Relaxed crystal structures

NaBi3Se4 (Pm-3m), relaxed in r2SCAN+rVV10:
{"group": "Pm-3m", "cell": {"a": 6.004}, "sites": [["Na", "1a", 0, 0, 0], ["Bi", "3c", 0, 0.5, 0.5], ["Se", "1b", 0.5, 0.5, 0.5], ["Se", "3d", 0.5, 0, 0]]}

La4BiPdSe3 (R3m), relaxed in r2SCAN+rVV10:
{"group": "R3m", "cell": {"a": 9.025, "c": 11.063}, "sites": [["Bi", "3a", 0, 0, 0.99], ["Pd", "3a", 0, 0, 0.25], ["La", "3a", 0, 0, 0.5064], ["La", "9b", 0.8286, 0.1714, 0.1543], ["Se", "9b", 0.1702, 0.8298, 0.3288]]}

Y4BiPdSe3 (R3m), relaxed in r2SCAN+rVV10:
{"group": "R3m", "cell": {"a": 4.294, "c": 41.055}, "sites": [["Y", "3a", 0, 0, 0], ["Y", "3a", 0, 0, 0.7722], ["Y", "3a", 0, 0, 0.5166], ["Y", "3a", 0, 0, 0.2579], ["Bi", "3a", 0, 0, 0.3816], ["Pd", "3a", 0, 0, 0.0744], ["Se", "3a", 0, 0, 0.1447], ["Se", "3a", 0, 0, 0.887], ["Se", "3a", 0, 0, 0.6296]]}

Y4BiPdTe3 (R3m), relaxed in r2SCAN+rVV10:
{"group": "R3m", "cell": {"a": 8.946, "c": 10.926}, "sites": [["Bi", "3a", 0, 0, 0.993], ["Pd", "3a", 0, 0, 0.2516], ["Y", "3a", 0, 0, 0.5113], ["Y", "9b", 0.8277, 0.1723, 0.1587], ["Te", "9b", 0.1686, 0.8314, 0.3328]]}

Pr4BiPdTe3 (R3m), relaxed in r2SCAN+rVV10:
{"group": "R3m", "cell": {"a": 9.241, "c": 11.293}, "sites": [["Bi", "3a", 0, 0, 0.995], ["Pd", "3a", 0, 0, 0.2497], ["Pr", "3a", 0, 0, 0.51], ["Pr", "9b", 0.8274, 0.1726, 0.1582], ["Te", "9b", 0.1661, 0.8339, 0.3309]]}

Pr4BiPdSe3 (Amm2), relaxed in r2SCAN+rVV10:
{"group": "Amm2", "cell": {"a": 4.42, "b": 8.817, "c": 12.631}, "sites": [["Bi", "2a", 0, 0, 0], ["Pd", "2b", 0.5, 0, 0.1321], ["Pr", "2a", 0, 0, 0.2771], ["Pr", "2a", 0, 0, 0.7482], ["Pr", "4e", 0.5, 0.2742, -0.0003], ["Se", "2a", 0, 0, 0.5115], ["Se", "4e", 0.5, 0.2533, 0.2578]]}

Ca2BiMnSe4 (P4/mmm), relaxed in r2SCAN+rVV10:
{"group": "P4/mmm", "cell": {"a": 5.875, "c": 5.884}, "sites": [["Bi", "1a", 0, 0, 0], ["Mn", "1c", 0.5, 0.5, 0], ["Ca", "2e", 0, 0.5, 0.5], ["Se", "2f", 0, 0.5, 0], ["Se", "1b", 0, 0, 0.5], ["Se", "1d", 0.5, 0.5, 0.5]]}

Y2BiSe4 (Imma), relaxed in r2SCAN:
{"group": "Imma", "cell": {"a": 8.277, "b": 11.505, "c": 8.567}, "sites": [["Bi", "4a", 0, 0, 0], ["Y", "4b", 0, 0, 0.5], ["Y", "4d", 0.25, 0.25, 0.75], ["Se", "4e", 0, 0.25, 0.9806], ["Se", "4e", 0, 0.25, 0.515], ["Se", "8g", 0.25, 1.002, 0.25]]}

Ca2BiMnTe4 (Imma), relaxed in r2SCAN:
{"group": "Imma", "cell": {"a": 8.946, "b": 12.512, "c": 8.948}, "sites": [["Bi", "4a", 0, 0, 0], ["Ca", "4b", 0, 0, 0.5], ["Mn", "4c", 0.25, 0.25, 0.25], ["Ca", "4d", 0.25, 0.25, 0.75], ["Te", "4e", 0, 0.25, 0.0181], ["Te", "4e", 0, 0.25, 0.4875], ["Te", "8g", 0.25, 0.009, 0.25]]}

Y2BiTe4 (Imma), relaxed in r2SCAN+rVV10:
{"group": "Imma", "cell": {"a": 8.764, "b": 12.296, "c": 8.961}, "sites": [["Bi", "4a", 0, 0, 0], ["Y", "4b", 0, 0, 0.5], ["Y", "4d", 0.25, 0.25, 0.75], ["Te", "4e", 0, 0.25, 0.9919], ["Te", "4e", 0, 0.25, 0.5039], ["Te", "8g", 0.25, 0.0051, 0.25]]}

Nd2BiTe4 (Imma), relaxed in r2SCAN+rVV10:
{"group": "Imma", "cell": {"a": 9.011, "b": 12.507, "c": 9.032}, "sites": [["Bi", "4a", 0, 0, 0], ["Nd", "4b", 0, 0, 0.5], ["Nd", "4d", 0.25, 0.25, 0.75], ["Te", "4e", 0, 0.25, 0.9984], ["Te", "4e", 0, 0.25, 0.5005], ["Te", "8g", 0.25, 0.0072, 0.25]]}
